Relaxed structures from a DFT study of these cases:
- an In vacancy with added H near the interface of amorphous Al2O3 on bixbyite In2O3(001)
- an In vacancy near the interface of amorphous Al2O3 on bixbyite In2O3(001)

They can include metastable forms and reference structures, such as a clean host or a free molecule. Learned potentials proposed many of the starting structures, and made any amorphous part.

A periodic cell (Al44In47O138, charge -1, net moment 2 μB), relaxed in r2SCAN:
229
Lattice="10.1571 0 0 0 10.1571 0 0 0 26.5713" pbc="T T T"
O 6.564 4.003 0.116
O 1.959 4.51 0.176
O 3.878 9.404 0.317
In 2.654 7.71 0.916
In 0.102 4.925 1.025
In 7.886 2.657 1.135
In 7.603 7.705 1.134
In 0.213 9.786 1.066
In 5.272 0.522 1.247
In 2.717 2.79 1.175
In 5.314 5.386 1.179
O 9.315 1.203 2.083
O 1.193 6.404 2.11
O 6.314 9.059 2.117
O 4.208 3.992 2.202
O 4 6.752 2.286
O 1.726 9.121 2.393
O 3.653 1.311 2.514
O 8.764 4.116 2.462
O 6.771 6.286 2.487
O 9.075 8.618 2.453
O 6.501 1.697 2.612
O 1.376 3.609 2.624
In 7.831 0.09 3.323
In 2.66 5.212 3.291
In 0.492 7.729 3.642
In 5.518 7.717 3.644
In 4.917 2.65 3.747
In 9.992 2.656 3.667
In 2.668 0.129 3.97
In 7.794 5.197 4.034
O 4.012 8.694 4.727
O 8.756 1.25 4.848
O 1.364 1.686 4.801
O 6.454 3.648 4.8
O 1.744 6.339 4.849
O 9.11 6.785 4.784
O 6.793 9.157 4.836
O 3.663 4.115 4.872
O 4.105 1.303 5.25
O 9.214 4.013 5.233
O 6.328 6.412 5.209
O 1.261 9.091 5.192
In 0.177 0.489 6.218
In 2.697 2.683 6.218
In 7.795 2.68 6.227
In 5.231 4.873 6.22
In 0.171 5.563 6.207
In 2.693 7.755 6.202
In 7.76 7.754 6.202
In 5.239 9.946 6.198
O 1.286 4.038 7.149
O 9.194 9.105 7.149
O 6.352 1.343 7.161
O 4.12 6.423 7.179
O 6.809 4.117 7.528
O 8.749 6.35 7.539
O 3.655 9.192 7.527
O 1.735 1.265 7.563
O 9.144 1.704 7.617
O 4.063 3.633 7.622
O 1.362 6.799 7.615
O 6.422 8.732 7.61
In 7.77 0.159 8.392
In 2.711 5.217 8.43
In 9.994 7.79 8.715
In 0.522 2.729 8.787
In 5.59 2.695 8.775
In 4.874 7.788 8.755
In 2.689 0.163 9.105
In 7.79 5.212 9.083
O 9.035 3.618 9.719
O 6.456 6.827 9.833
O 6.823 1.275 9.929
O 4.038 1.719 9.919
O 1.877 3.978 9.859
O 3.676 6.383 9.946
O 1.339 8.748 9.859
O 8.724 9.173 9.918
O 1.258 1.329 10.345
O 6.359 4.065 10.296
O 9.14 6.507 10.278
O 4.092 9.142 10.315
In 5.202 0.547 11.313
In 2.656 2.698 11.326
In 7.865 2.751 11.268
In 5.266 5.609 11.287
In 2.661 7.792 11.299
In 7.709 7.811 11.318
In 0.127 9.983 11.298
O 4.136 4.051 12.165
O 6.277 9.15 12.235
O 9.196 1.341 12.358
O 1.3 6.498 12.363
O 6.434 1.835 12.595
O 6.817 6.37 12.622
O 9.09 8.766 12.649
O 1.688 9.249 12.641
O 4.069 6.891 12.676
O 3.643 1.335 12.846
O 8.665 3.988 12.777
O 1.52 3.511 12.968
In 7.68 0.166 13.412
In 2.699 5.299 13.356
In 4.949 2.803 13.807
In 0.42 7.727 13.773
In 9.966 2.751 13.926
In 5.505 7.772 13.936
In 7.925 5.328 14.163
In 2.541 0.112 14.255
O 3.933 4.391 14.816
O 8.948 6.999 14.911
O 6.977 8.995 14.866
O 4.143 9.104 15.01
O 1.067 1.44 15.123
O 6.723 3.61 15.077
O 8.681 1.142 15.202
O 5.806 1.303 15.168
O 6.154 6.215 15.281
O 2.12 6.308 15.263
O 9.366 4.172 15.429
O 1.107 8.926 15.433
Al 7.264 2.046 15.772
Al 7.988 8.096 15.923
Al 4.765 0.231 16.056
Al 10.139 0.198 16.096
Al 5.983 4.761 16.21
O 3.353 1.245 16.335
Al 3.1 5.01 16.278
O 1.666 3.932 16.472
Al 1.717 7.388 16.64
Al 1.899 2.136 16.759
Al 0.11 4.817 16.77
O 9.123 9.078 16.916
O 4.633 4.109 17.157
O 0.196 6.546 17.268
O 7.034 7.664 17.345
O 7.44 4.905 17.369
O 7.34 2.111 17.545
O 5.639 10.011 17.512
O 0.598 1.118 17.553
O 3.057 6.276 17.592
O 1.442 8.594 17.988
Al 9.846 8.126 18.323
Al 8.015 3.536 18.394
O 9.79 4.001 18.39
Al 7.443 6.334 18.37
O 2.41 2.808 18.546
Al 5.861 8.461 18.454
Al 4.133 3.225 18.583
Al 6.539 0.885 18.694
O 4.192 8.24 18.955
O 5.927 6.498 19.224
Al 0.727 0.71 19.28
Al 3.816 6.422 19.282
Al 2.577 8.761 19.297
O 5.006 1.833 19.382
O 8.756 6.969 19.413
Al 1.084 3.589 19.478
O 6.824 9.435 19.558
O 9.73 9.51 19.625
O 6.91 3.922 19.699
O 4.199 4.578 19.708
O 2.422 0.282 19.787
O 7.704 1.453 20.033
O 2.193 7.254 20.109
O 0.266 2.173 20.209
O 1.812 4.717 20.636
Al 5.897 5.276 20.59
Al 8.214 9.862 20.65
Al 3.934 1.008 20.765
Al 6.491 2.566 20.903
O 4.377 6.344 21.195
Al 8.495 6.822 21.219
Al 1.554 6.313 21.44
O 3.092 2.425 21.529
Al 3.619 4.22 21.486
Al 9.302 2.279 21.631
O 5.552 1.207 21.728
O 7.252 5.715 21.677
O 5.437 3.925 21.776
O 7.846 8.4 21.784
O 3.737 9.479 21.764
O 9.994 6.169 21.935
O 9.141 0.541 22.035
O 7.778 2.983 22.08
Al 4 7.72 22.211
O 0.211 3.388 22.573
O 2.354 7.301 22.742
O 1.47 0.926 22.935
Al 1.896 2.799 22.913
Al 6.903 4.223 23.07
O 2.804 4.462 23.069
Al 2.924 10.137 23.18
Al 6.923 8.297 23.344
Al 10.145 0.042 23.395
Al 9.941 4.977 23.353
Al 5.715 1.173 23.474
O 5.206 7.752 23.517
O 0.103 8.531 23.92
O 6.886 10.014 23.987
O 4.091 0.898 24.111
O 8.414 4.685 24.113
O 6.102 5.388 24.138
O 6.157 2.719 24.152
O 7.944 7.366 24.41
O 0.875 5.832 24.481
Al 1.744 7.629 24.476
O 2.508 9.28 24.607
O 1.702 2.989 24.683
O 9.481 1.006 24.783
Al 4.848 6.355 24.899
Al 2.422 4.771 25.015
Al 7.485 5.78 25.239
O 3.141 6.759 25.335
Al 7.913 0.325 25.384
Al 9.444 7.752 25.377
O 4.215 4.586 25.543
Al 0.463 2.17 25.604
Al 5.331 3.212 25.626
Al 3.22 0.409 25.735
O 6.053 6.733 26.268
O 0.883 8.024 26.283
O 8.608 9.118 26.302
O 4.236 1.946 26.422
O 1.586 1.074 26.544
O 6.925 1.163 26.506
O 9.586 3.173 26.549
O 8.802 6.313 26.504

A periodic cell (Al44In47O138, charge +1, net moment 2 μB), relaxed in r2SCAN:
229
Lattice="10.1571 0 0 0 10.1571 0 0 0 26.5713" pbc="T T T"
O 6.699 4.105 0.059
O 2.117 4.525 0.148
O 3.906 9.328 0.319
In 0.191 4.933 1.004
In 2.635 7.71 0.98
In 0.224 9.775 1.073
In 7.961 2.696 1.169
In 2.762 2.757 1.175
In 5.322 5.396 1.178
In 7.642 7.7 1.182
In 5.274 0.48 1.292
O 9.337 1.209 2.069
O 1.216 6.401 2.124
O 6.351 9.061 2.138
O 4.271 3.96 2.176
O 4.017 6.739 2.306
O 1.737 9.126 2.415
O 3.681 1.292 2.534
O 8.831 4.143 2.475
O 6.786 6.275 2.505
O 9.109 8.615 2.484
O 6.543 1.698 2.583
O 1.418 3.616 2.582
In 7.87 0.101 3.344
In 2.7 5.207 3.301
In 4.964 2.644 3.749
In 10.042 2.679 3.676
In 0.525 7.738 3.685
In 5.56 7.709 3.675
In 2.7 0.132 3.999
In 7.842 5.204 4.054
O 4.056 8.698 4.73
O 8.807 1.268 4.845
O 1.407 1.709 4.8
O 6.502 3.646 4.783
O 3.704 4.117 4.854
O 1.788 6.35 4.857
O 9.156 6.792 4.855
O 6.841 9.158 4.853
O 6.393 6.419 5.24
O 1.304 9.108 5.22
O 4.147 1.312 5.256
O 9.261 4.03 5.251
In 0.226 0.526 6.238
In 2.733 2.698 6.223
In 7.842 2.675 6.227
In 5.264 4.871 6.201
In 0.226 5.572 6.243
In 2.754 7.769 6.215
In 7.813 7.766 6.243
In 5.288 9.96 6.203
O 6.404 1.341 7.168
O 1.335 4.058 7.161
O 4.184 6.428 7.193
O 9.246 9.132 7.159
O 6.834 4.112 7.487
O 3.716 9.212 7.53
O 1.769 1.308 7.575
O 9.192 1.724 7.639
O 4.111 3.633 7.602
O 1.435 6.818 7.632
O 6.49 8.745 7.627
O 8.845 6.39 7.701
In 7.832 0.175 8.421
In 2.782 5.212 8.437
In 4.966 7.796 8.742
In 10.103 7.864 8.693
In 5.612 2.672 8.763
In 0.54 2.804 8.834
In 7.759 5.158 9.038
In 2.755 0.248 9.092
O 9.049 3.712 9.741
O 6.607 6.81 9.841
O 1.419 8.835 9.84
O 6.874 1.278 9.939
O 1.933 4.034 9.876
O 8.787 9.088 9.934
O 4.058 1.774 9.954
O 3.765 6.42 9.955
O 6.328 4.058 10.273
O 4.186 9.186 10.271
O 1.28 1.372 10.381
O 9.872 6.65 10.861
In 2.774 7.898 11.212
In 5.226 0.605 11.319
In 7.898 2.801 11.277
In 5.282 5.591 11.292
In 0.148 10.018 11.318
In 2.637 2.781 11.384
In 7.674 7.879 11.363
O 0.697 6.659 11.749
O 4.199 4.075 12.282
O 6.237 9.178 12.257
O 9.23 1.385 12.37
O 6.452 1.848 12.594
O 6.736 6.433 12.616
O 3.893 6.886 12.7
O 9.069 8.824 12.672
O 1.678 9.093 12.652
O 8.626 4.061 12.77
O 3.608 1.337 12.855
O 1.564 3.689 12.995
In 7.669 0.219 13.442
In 2.771 5.268 13.509
In 4.964 2.775 13.82
In 10.005 2.883 13.868
In 0.338 7.774 13.858
In 5.443 7.811 13.94
In 7.864 5.333 14.171
In 2.479 0.137 14.259
O 1.78 6.525 14.944
O 8.851 7.026 14.9
O 6.905 9.04 14.868
O 4.057 4.541 14.991
O 4.078 9.114 15.018
O 1.005 1.507 15.102
O 6.664 3.623 15.064
O 8.624 1.15 15.219
O 5.77 1.324 15.186
O 6.151 6.273 15.272
O 9.303 4.166 15.443
O 1.031 9.05 15.434
Al 7.237 2.079 15.787
Al 7.889 8.111 15.922
Al 4.717 0.248 16.054
Al 10.045 0.246 16.092
Al 5.86 4.783 16.137
O 3.302 1.274 16.302
O 1.634 3.963 16.425
Al 3.169 4.825 16.489
Al 1.646 7.406 16.559
Al 1.828 2.133 16.727
Al 0.049 4.824 16.764
O 9.053 9.079 16.908
O 0.16 6.548 17.23
O 4.642 4.043 17.259
O 7.353 4.917 17.341
O 6.946 7.685 17.351
O 3.013 6.297 17.457
O 5.579 10.047 17.523
O 0.542 1.136 17.55
O 7.301 2.124 17.559
O 1.391 8.579 17.949
Al 7.349 6.337 18.348
Al 9.79 8.124 18.295
Al 7.949 3.574 18.377
O 9.741 4.014 18.383
Al 5.8 8.501 18.446
O 2.354 2.842 18.521
Al 6.514 0.893 18.7
Al 4.09 3.177 18.665
O 4.131 8.237 18.92
O 5.84 6.476 19.217
Al 0.678 0.711 19.275
Al 3.797 6.435 19.272
Al 2.513 8.752 19.26
O 4.969 1.812 19.422
O 8.681 6.948 19.394
Al 1.02 3.59 19.483
O 6.777 9.438 19.565
O 9.692 9.501 19.615
O 6.86 3.934 19.71
O 4.118 4.582 19.725
O 2.376 0.27 19.774
O 7.67 1.45 20.049
O 2.158 7.22 20.064
O 0.223 2.171 20.219
Al 5.84 5.276 20.603
Al 8.184 9.862 20.644
O 1.746 4.696 20.665
Al 3.891 0.979 20.783
Al 6.454 2.56 20.908
O 4.343 6.353 21.202
Al 8.433 6.8 21.203
Al 1.484 6.312 21.412
O 3.046 2.407 21.532
Al 3.561 4.208 21.493
Al 9.251 2.28 21.637
O 5.518 1.191 21.737
O 7.159 5.743 21.734
O 5.381 3.918 21.784
O 7.842 8.398 21.779
O 3.688 9.477 21.767
O 9.927 6.15 21.932
O 9.105 0.54 22.046
O 7.737 3.011 22.074
Al 3.946 7.726 22.19
O 0.161 3.367 22.619
O 2.293 7.295 22.713
Al 1.856 2.777 22.921
O 1.444 0.902 22.975
Al 6.811 4.212 23.08
O 2.79 4.437 23.084
Al 2.895 10.114 23.203
Al 6.96 8.317 23.338
Al 10.104 0.034 23.404
Al 9.86 4.965 23.365
Al 5.694 1.146 23.467
O 5.211 7.818 23.483
O 0.051 8.522 23.946
O 6.889 10.015 24.008
O 4.085 0.851 24.136
O 6.163 2.692 24.132
O 8.304 4.696 24.118
O 5.906 5.327 24.251
O 0.835 5.797 24.482
O 7.861 7.317 24.453
Al 1.704 7.576 24.468
O 2.523 9.203 24.614
O 1.723 2.969 24.695
O 9.473 1.012 24.806
Al 2.458 4.755 24.935
Al 4.904 6.653 24.865
O 3.171 6.634 25.225
Al 7.895 0.371 25.399
Al 7.42 5.682 25.362
Al 9.389 7.739 25.39
Al 0.494 2.143 25.604
O 4.283 4.359 25.596
Al 3.233 0.342 25.747
Al 5.528 2.997 25.735
O 6.019 6.788 26.302
O 0.878 7.977 26.287
O 8.572 9.146 26.325
O 6.873 1.342 26.424
O 1.612 1.036 26.544
O 4.272 1.855 26.47
O 8.792 6.305 26.535
O 9.665 3.197 26.557

A periodic cell (Al44In47O138, charge -1), relaxed in r2SCAN:
229
Lattice="10.1571 0 0 0 10.1571 0 0 0 26.5713" pbc="T T T"
O 6.562 3.998 0.131
O 1.954 4.511 0.182
O 3.88 9.396 0.329
In 2.654 7.705 0.935
In 0.106 4.924 1.044
In 0.22 9.778 1.087
In 7.888 2.654 1.154
In 2.724 2.793 1.185
In 5.33 5.388 1.206
In 7.614 7.702 1.155
In 5.276 0.514 1.262
O 9.325 1.198 2.096
O 1.196 6.404 2.137
O 6.327 9.056 2.138
O 4.215 3.992 2.21
O 4.013 6.754 2.303
O 1.738 9.121 2.414
O 3.663 1.312 2.523
O 8.775 4.115 2.483
O 6.79 6.285 2.517
O 9.09 8.604 2.482
O 6.513 1.69 2.625
O 1.387 3.613 2.636
In 7.849 0.089 3.344
In 2.671 5.219 3.31
In 10.011 2.658 3.687
In 0.517 7.736 3.68
In 5.55 7.716 3.677
In 4.936 2.654 3.754
In 2.692 0.132 3.989
In 7.827 5.203 4.067
O 4.042 8.697 4.742
O 1.387 1.691 4.814
O 6.481 3.65 4.8
O 8.783 1.253 4.861
O 3.686 4.125 4.877
O 1.776 6.353 4.879
O 9.147 6.791 4.863
O 6.832 9.152 4.864
O 1.295 9.102 5.219
O 4.132 1.309 5.257
O 9.246 4.029 5.262
O 6.382 6.421 5.252
In 2.717 2.694 6.226
In 7.829 2.676 6.238
In 5.256 4.874 6.22
In 2.732 7.773 6.238
In 5.277 9.956 6.208
In 0.212 0.498 6.253
In 0.212 5.579 6.26
In 7.812 7.764 6.264
O 6.39 1.341 7.171
O 1.321 4.055 7.164
O 4.174 6.433 7.205
O 9.248 9.101 7.193
O 6.829 4.116 7.51
O 3.714 9.213 7.539
O 1.766 1.302 7.58
O 9.188 1.714 7.63
O 4.101 3.629 7.612
O 6.477 8.745 7.637
O 8.829 6.372 7.706
O 1.417 6.817 7.661
In 7.827 0.178 8.426
In 2.768 5.215 8.443
In 5.607 2.679 8.778
In 0.542 2.789 8.836
In 4.963 7.798 8.771
In 10.068 7.806 8.81
In 2.752 0.239 9.102
In 7.785 5.15 9.076
O 9.028 3.644 9.724
O 1.408 8.871 9.821
O 6.847 1.284 9.938
O 1.941 4.014 9.873
O 6.621 6.812 9.852
O 4.061 1.755 9.961
O 3.759 6.409 9.956
O 8.766 9.177 9.951
O 6.33 4.063 10.293
O 4.151 9.155 10.298
O 1.282 1.383 10.386
O 9.777 6.714 10.816
In 2.67 7.846 11.209
In 5.231 0.56 11.318
In 7.889 2.785 11.281
In 5.286 5.614 11.291
In 0.149 10.03 11.317
In 2.648 2.763 11.38
In 7.796 7.819 11.371
O 0.756 6.704 11.796
O 6.279 9.143 12.236
O 4.2 4.079 12.262
O 9.232 1.399 12.371
O 6.452 1.828 12.596
O 6.747 6.422 12.624
O 1.702 9.175 12.648
O 3.884 6.89 12.693
O 9.084 8.872 12.71
O 8.617 4.039 12.782
O 3.641 1.337 12.86
O 1.597 3.615 13.03
In 7.674 0.206 13.432
In 2.743 5.262 13.457
In 4.972 2.784 13.802
In 0.377 7.736 13.764
In 10.004 2.864 13.864
In 5.457 7.811 13.907
In 2.496 0.139 14.25
In 7.882 5.335 14.165
O 8.882 7.028 14.874
O 6.905 9.04 14.873
O 4.064 4.557 14.959
O 1.799 6.48 14.958
O 4.093 9.112 15.012
O 1.018 1.486 15.11
O 6.673 3.626 15.061
O 8.635 1.146 15.216
O 5.774 1.334 15.189
O 6.168 6.284 15.275
O 9.313 4.154 15.447
O 1.045 9.006 15.421
Al 7.248 2.078 15.777
Al 7.908 8.099 15.898
Al 4.732 0.244 16.046
Al 10.065 0.226 16.076
Al 5.858 4.788 16.12
O 3.316 1.265 16.319
O 1.647 3.954 16.427
Al 3.162 4.859 16.444
Al 1.631 7.428 16.524
Al 1.84 2.125 16.728
Al 0.067 4.825 16.755
O 9.065 9.073 16.896
O 4.632 4.053 17.236
O 0.164 6.549 17.223
O 7.359 4.917 17.337
O 6.972 7.687 17.343
O 0.552 1.122 17.546
O 3.018 6.304 17.454
O 5.596 10.044 17.515
O 7.314 2.119 17.553
O 1.396 8.582 17.947
Al 7.369 6.339 18.34
Al 9.796 8.124 18.288
Al 7.96 3.572 18.364
O 9.752 4.015 18.377
Al 5.816 8.495 18.433
O 2.361 2.83 18.523
Al 4.096 3.18 18.647
Al 6.521 0.892 18.698
O 4.146 8.236 18.904
O 5.855 6.474 19.203
Al 2.529 8.749 19.249
Al 0.687 0.701 19.27
Al 3.807 6.433 19.261
O 4.973 1.807 19.413
O 8.701 6.959 19.383
Al 1.033 3.589 19.479
O 6.782 9.433 19.56
O 9.693 9.498 19.612
O 6.867 3.911 19.696
O 4.136 4.58 19.715
O 2.385 0.263 19.777
O 7.672 1.438 20.051
O 2.175 7.224 20.058
O 0.23 2.166 20.202
O 1.764 4.706 20.642
Al 5.864 5.271 20.592
Al 8.183 9.855 20.651
Al 3.91 0.981 20.788
Al 6.466 2.558 20.915
O 4.358 6.354 21.191
Al 8.466 6.817 21.196
Al 1.528 6.318 21.416
O 3.064 2.415 21.524
Al 3.586 4.212 21.494
Al 9.275 2.272 21.631
O 7.225 5.712 21.666
O 5.53 1.203 21.75
O 5.406 3.923 21.776
O 7.822 8.393 21.781
O 3.715 9.478 21.772
O 9.969 6.175 21.919
O 9.126 0.532 22.037
O 7.756 2.984 22.082
Al 3.986 7.717 22.221
O 0.189 3.38 22.572
O 2.328 7.304 22.722
O 1.456 0.92 22.947
Al 1.871 2.791 22.919
Al 6.886 4.222 23.076
O 2.783 4.452 23.073
Al 2.909 10.131 23.197
Al 9.927 4.979 23.344
Al 10.128 0.04 23.402
Al 6.911 8.293 23.352
Al 5.704 1.169 23.493
O 5.193 7.751 23.524
O 0.095 8.531 23.933
O 6.878 10.01 24.001
O 4.078 0.894 24.125
O 8.402 4.688 24.11
O 6.096 5.391 24.142
O 6.147 2.72 24.163
O 7.936 7.37 24.421
O 0.86 5.833 24.474
Al 1.732 7.619 24.473
O 2.505 9.265 24.619
O 1.683 2.988 24.69
O 9.47 1.003 24.793
Al 4.838 6.342 24.913
Al 2.412 4.768 25.018
Al 7.48 5.782 25.245
O 3.128 6.743 25.323
Al 7.907 0.318 25.399
Al 9.441 7.749 25.391
O 4.208 4.576 25.543
Al 0.455 2.164 25.618
Al 5.327 3.208 25.642
Al 3.216 0.4 25.75
O 6.048 6.725 26.281
O 0.882 8.015 26.299
O 8.607 9.114 26.321
O 4.234 1.939 26.435
O 6.922 1.162 26.519
O 8.798 6.309 26.514
O 1.583 1.068 26.553
O 9.583 3.171 26.565

A periodic cell (Al44In47O138, net moment 1 μB), relaxed in HSE06:
229
Lattice="10.1571 0 0 0 10.1571 0 0 0 26.5713" pbc="T T T"
O 9.574 3.167 0.006
O 6.509 3.951 0.191
O 1.945 4.489 0.18
O 3.87 9.41 0.348
In 2.658 7.715 0.936
In 0.107 4.917 1.041
In 0.221 9.786 1.095
In 7.882 2.644 1.156
In 2.725 2.794 1.191
In 5.343 5.388 1.223
In 7.625 7.706 1.158
In 5.278 0.514 1.261
O 9.322 1.197 2.11
O 1.192 6.398 2.138
O 6.331 9.053 2.137
O 4.202 4.005 2.22
O 4.013 6.755 2.301
O 1.729 9.122 2.423
O 3.665 1.315 2.532
O 8.775 4.112 2.486
O 6.794 6.295 2.523
O 9.088 8.612 2.494
O 6.506 1.677 2.635
O 1.39 3.61 2.642
In 7.846 0.092 3.339
In 2.665 5.218 3.297
In 4.928 2.654 3.744
In 10.008 2.661 3.673
In 0.515 7.736 3.67
In 5.548 7.723 3.662
In 2.688 0.137 3.983
In 7.824 5.199 4.059
O 4.048 8.703 4.739
O 1.384 1.698 4.816
O 6.472 3.651 4.793
O 8.783 1.259 4.86
O 3.678 4.125 4.878
O 1.773 6.356 4.869
O 9.148 6.787 4.867
O 6.826 9.159 4.863
O 6.376 6.421 5.245
O 1.297 9.108 5.221
O 4.126 1.314 5.26
O 9.235 4.029 5.261
In 0.212 0.526 6.229
In 2.714 2.699 6.218
In 7.821 2.669 6.217
In 5.243 4.871 6.195
In 0.217 5.57 6.234
In 2.741 7.773 6.207
In 7.798 7.766 6.233
In 5.272 9.961 6.194
O 6.388 1.337 7.173
O 1.319 4.062 7.167
O 4.167 6.426 7.202
O 9.232 9.133 7.158
O 6.814 4.104 7.487
O 3.711 9.209 7.535
O 1.754 1.31 7.585
O 9.178 1.719 7.639
O 4.098 3.634 7.607
O 1.425 6.819 7.632
O 6.48 8.745 7.629
O 8.839 6.394 7.712
In 7.821 0.175 8.411
In 2.771 5.212 8.431
In 4.957 7.793 8.732
In 10.099 7.876 8.674
In 5.601 2.672 8.756
In 0.532 2.801 8.83
In 7.75 5.147 9.022
In 2.748 0.248 9.089
O 9.037 3.706 9.736
O 6.606 6.803 9.84
O 1.416 8.831 9.841
O 6.867 1.28 9.93
O 1.941 4.015 9.862
O 8.787 9.089 9.928
O 4.058 1.763 9.956
O 3.765 6.422 9.959
O 6.324 4.057 10.268
O 4.181 9.185 10.27
O 1.281 1.37 10.387
O 9.891 6.651 10.879
In 2.78 7.903 11.213
In 5.231 0.603 11.308
In 7.892 2.797 11.27
In 5.282 5.589 11.285
In 0.15 10.016 11.312
In 2.641 2.786 11.38
In 7.667 7.887 11.351
O 0.695 6.669 11.753
O 6.245 9.184 12.246
O 4.21 4.077 12.293
O 9.229 1.383 12.364
O 6.454 1.835 12.587
O 6.735 6.437 12.603
O 1.681 9.099 12.647
O 3.891 6.882 12.7
O 9.072 8.823 12.658
O 8.607 4.043 12.776
O 3.611 1.346 12.857
O 1.571 3.705 12.982
In 7.678 0.214 13.434
In 2.788 5.263 13.53
In 4.975 2.764 13.813
In 10.017 2.893 13.85
In 0.342 7.792 13.864
In 5.455 7.802 13.932
In 7.865 5.329 14.166
In 2.486 0.139 14.258
O 1.78 6.54 14.927
O 8.852 7.023 14.877
O 6.919 9.024 14.85
O 4.053 4.514 15.006
O 4.099 9.119 14.989
O 1.002 1.516 15.09
O 6.671 3.611 15.071
O 8.621 1.135 15.218
O 5.776 1.322 15.183
O 6.152 6.247 15.255
O 9.316 4.167 15.422
O 1.034 9.068 15.415
Al 7.241 2.066 15.791
Al 7.904 8.105 15.912
Al 4.726 0.24 16.043
Al 10.055 0.244 16.082
Al 5.874 4.77 16.146
O 3.298 1.253 16.267
O 1.637 3.949 16.419
Al 3.183 4.787 16.515
Al 1.659 7.355 16.573
Al 1.837 2.12 16.718
Al 0.05 4.804 16.759
O 9.069 9.066 16.893
O 0.161 6.526 17.214
O 4.66 4.021 17.269
O 7.365 4.912 17.349
O 6.957 7.674 17.336
O 3.016 6.272 17.45
O 0.566 1.116 17.542
O 5.587 10.046 17.514
O 7.312 2.112 17.561
O 1.404 8.546 17.943
Al 9.799 8.124 18.288
Al 7.954 3.562 18.381
O 9.747 3.997 18.372
Al 7.369 6.338 18.351
Al 5.814 8.497 18.432
O 2.374 2.839 18.505
Al 6.515 0.89 18.711
Al 4.109 3.171 18.689
O 4.146 8.222 18.89
O 5.859 6.467 19.211
Al 0.693 0.698 19.272
Al 3.824 6.434 19.304
Al 2.532 8.737 19.254
O 4.969 1.788 19.427
O 8.706 6.962 19.377
Al 1.037 3.582 19.477
O 6.791 9.432 19.548
O 9.699 9.497 19.599
O 6.861 3.9 19.706
O 4.142 4.58 19.733
O 2.386 0.251 19.771
O 7.67 1.435 20.06
O 2.196 7.216 20.07
O 0.231 2.162 20.194
O 1.766 4.703 20.627
Al 5.875 5.27 20.61
Al 8.192 9.852 20.648
Al 3.913 0.973 20.808
Al 6.469 2.555 20.935
O 4.372 6.365 21.196
Al 8.479 6.818 21.199
Al 1.55 6.303 21.43
O 3.064 2.411 21.523
Al 3.59 4.199 21.501
Al 9.276 2.266 21.631
O 7.244 5.709 21.662
O 5.527 1.207 21.764
O 5.41 3.925 21.79
O 7.826 8.394 21.776
O 3.714 9.483 21.783
O 9.985 6.178 21.917
O 9.141 0.526 22.03
O 7.758 2.976 22.095
Al 3.993 7.722 22.234
O 0.183 3.384 22.56
O 2.34 7.303 22.73
Al 1.859 2.793 22.914
O 1.461 0.924 22.953
Al 6.898 4.216 23.095
O 2.761 4.456 23.055
Al 2.914 10.139 23.209
Al 9.941 4.984 23.341
Al 6.914 8.309 23.349
Al 10.135 0.044 23.408
Al 5.705 1.177 23.506
O 5.205 7.752 23.525
O 0.111 8.539 23.944
O 6.881 10.02 24.003
O 4.081 0.899 24.137
O 8.415 4.71 24.11
O 6.15 2.724 24.18
O 6.112 5.397 24.15
O 7.948 7.406 24.424
O 0.873 5.836 24.476
Al 1.746 7.622 24.48
O 2.513 9.271 24.628
O 1.666 2.997 24.68
O 9.471 1.006 24.795
Al 4.84 6.328 24.924
Al 2.401 4.763 25.019
Al 7.497 5.829 25.221
O 3.137 6.753 25.345
Al 7.912 0.317 25.403
Al 9.456 7.769 25.4
O 4.197 4.575 25.515
Al 0.451 2.171 25.622
Al 5.31 3.207 25.651
Al 3.211 0.406 25.76
O 6.059 6.707 26.289
O 0.89 8.028 26.314
O 8.621 9.124 26.337
O 4.223 1.938 26.445
O 6.927 1.143 26.534
O 8.803 6.325 26.512
O 1.576 1.078 26.562
